Relaxed structures: P42/mnm IrO2(100) on P63/mmc Tm(0001)

4 cells of IrO2(100) on 5 of Tm(0001), with [001] along [1-100]; the film is strained by −0.8% and −2.7% in the plane and +2.2% along its normal. The learned potential PET-MAD placed the film on the substrate, for up to three pairs of terminations. DFT then relaxed up to 6 Å on each side of the interface, with the rest of the substrate held and the rest of the film rigid, and the same atoms of each slab alone.

The strained slab of P42/mnm IrO2(100) alone (24 Ir and 48 O atoms), relaxed in r2SCAN+rVV10:
72
Lattice="0 6.1451 0 -8.8697 -3.0725 0 0 0 26.88" pbc="T T F"
O -4.457 1.198 6.768
O -0.022 1.198 6.768
O -4.457 4.271 6.768
O -0.023 4.271 6.768
Ir -8.184 -0.339 7.692
Ir -3.749 -0.339 7.692
Ir -8.184 2.733 7.692
Ir -3.749 2.733 7.692
O -7.189 -1.875 8.497
O -7.189 1.198 8.497
O -2.754 1.198 8.497
O -2.754 4.27 8.497
O -4.936 -0.335 9.227
O -4.935 2.738 9.227
O -0.501 2.737 9.227
O -0.5 5.81 9.227
Ir -5.937 -1.872 9.983
Ir -5.937 1.2 9.983
Ir -1.502 1.2 9.983
Ir -1.502 4.273 9.983
O -6.854 -0.336 10.837
O -2.419 -0.337 10.838
O -6.854 2.736 10.838
O -2.418 2.736 10.838
O -4.629 1.201 11.454
O -0.194 1.201 11.454
O -4.629 4.273 11.454
O -0.194 4.273 11.454
Ir -8.155 -0.335 12.296
Ir -3.72 -0.335 12.296
Ir -8.155 2.737 12.296
Ir -3.72 2.737 12.296
O -7.258 -1.871 13.154
O -7.258 1.202 13.154
O -2.823 1.202 13.154
O -2.823 4.274 13.154
O -5.04 -0.334 13.729
O -5.04 2.738 13.729
O -0.605 2.738 13.729
O -0.605 5.811 13.729
Ir -5.936 -1.867 14.584
Ir -5.936 1.206 14.584
Ir -1.501 1.206 14.584
Ir -1.501 4.278 14.584
O -6.832 -0.331 15.447
O -2.397 -0.331 15.447
O -6.832 2.741 15.447
O -2.397 2.741 15.447
O -4.616 1.205 16.02
O -0.182 1.205 16.02
O -4.616 4.278 16.02
O -0.182 4.278 16.02
Ir -8.148 -0.33 16.888
Ir -3.713 -0.33 16.888
Ir -8.148 2.742 16.888
Ir -3.713 2.742 16.888
O -7.214 -1.866 17.722
O -7.214 1.206 17.722
O -2.779 1.206 17.722
O -2.779 4.279 17.722
O -5.026 -0.331 18.325
O -5.026 2.741 18.325
O -0.591 2.741 18.325
O -0.591 5.814 18.325
Ir -5.969 -1.867 19.188
Ir -5.969 1.206 19.188
Ir -1.534 1.206 19.188
Ir -1.534 4.278 19.188
O -6.496 -0.331 20.225
O -2.061 -0.331 20.225
O -6.496 2.742 20.225
O -2.061 2.742 20.225
